Relaxed point defects in Ca8Mg7Ge9O32 (P1)

Each is one defect in a periodic cell, named by the atoms that it adds and removes. Nearby atoms may have rearranged, and its site needn't be the most stable one. Unless it was free, the lattice is the bulk crystal's, which may come from another functional.

One Ge vacancy (Ca16Ge17Mg14O64), relaxed in r2SCAN:
111
Lattice="10.0313 0.028 0.0136 0.0314 11.2708 0.0293 10.0801 11.3322 12.9103" pbc="T T T"
O 1.145 1.549 0.153
O 6.55 1.941 0.249
O 1.164 7.257 0.246
O 6.217 7.325 0.238
O 11.163 10.667 1.486
O 8.928 12.049 1.463
Ge 7.092 12.145 1.527
Ca 4.982 3.081 1.568
Ca 9.831 3.161 1.618
O 1.271 4.943 1.624
O 6.302 5.017 1.625
O 3.673 6.523 1.621
O 8.681 6.533 1.64
Ge 10.419 6.526 1.649
Ge 5.416 6.56 1.622
Ca 2.586 8.684 1.641
Ca 7.586 8.748 1.678
O 6.356 10.588 1.742
Ge 2.078 12.213 1.656
O 3.758 12.32 1.809
O 6.187 7.323 3.025
O 11.204 7.295 3.036
O 6.434 12.925 2.994
O 11.223 12.947 3.013
Mg 12.544 5.649 3.236
Mg 7.504 5.664 3.242
Mg 5.034 11.282 3.17
Mg 9.989 11.284 3.278
O 3.843 3.985 3.429
O 3.676 9.636 3.434
O 8.831 4.01 3.453
O 8.734 9.618 3.49
Ge 4.614 4.748 4.825
O 6.355 4.782 4.842
Ge 9.626 4.766 4.845
O 11.367 4.772 4.841
O 8.748 6.319 4.842
O 13.759 6.327 4.841
Ca 5.082 8.197 4.849
O 11.215 10.436 4.823
Ca 7.457 13.833 4.833
Ca 12.504 13.844 4.823
Ca 10.113 8.201 4.862
O 6.188 10.387 4.88
Ge 7.923 10.385 4.873
Ge 12.962 10.425 4.858
O 3.816 11.94 4.852
O 8.808 11.941 4.852
O 8.732 9.656 6.273
O 13.73 9.66 6.252
O 8.869 15.283 6.262
O 13.892 15.286 6.261
Mg 7.528 5.684 6.449
Mg 12.553 5.687 6.45
Mg 10.056 11.321 6.464
Mg 15.072 11.335 6.471
O 6.221 7.356 6.667
O 11.244 7.359 6.666
O 6.382 12.982 6.676
O 11.38 12.986 6.655
O 13.925 12.255 8.048
Ca 7.609 8.799 8.105
Ca 12.656 8.809 8.096
O 11.304 10.701 8.077
O 16.296 10.702 8.076
Ge 7.151 12.217 8.07
O 8.897 12.206 8.106
Ge 12.19 12.257 8.055
Ca 9.999 14.441 8.066
Ca 15.03 14.445 8.079
O 6.353 16.315 8.087
O 11.365 16.323 8.086
O 8.745 17.87 8.087
Ge 10.486 17.876 8.084
O 13.758 17.861 8.086
Ge 15.498 17.894 8.103
O 11.379 13.024 9.438
O 16.436 13.006 9.494
O 11.281 18.633 9.475
O 16.269 18.657 9.499
Mg 10.123 11.358 9.65
Mg 12.609 16.979 9.686
Mg 17.6 17.021 9.705
Mg 15.079 11.36 9.758
O 8.89 9.696 9.916
O 13.678 9.716 9.934
O 8.908 15.347 9.892
O 13.925 15.319 9.903
O 16.355 10.322 11.119
O 13.757 12.054 11.186
Ca 12.526 13.895 11.25
Ge 18.034 10.429 11.273
Ca 17.526 13.958 11.287
Ge 9.693 16.116 11.279
O 11.432 16.109 11.288
Ge 14.696 16.082 11.307
O 16.439 16.119 11.308
O 13.811 17.625 11.303
O 18.841 17.699 11.304
Ca 10.281 19.481 11.31
Ge 13.021 10.497 11.401
O 8.95 11.975 11.443
Ca 15.131 19.561 11.36
O 11.185 10.593 11.466
O 13.896 15.317 12.69
O 18.948 15.385 12.682
O 13.563 20.702 12.679
O 18.968 21.093 12.775
Ge 20.097 11.366 12.911
Mg 12.596 16.972 12.916
Mg 17.597 17.002 12.922
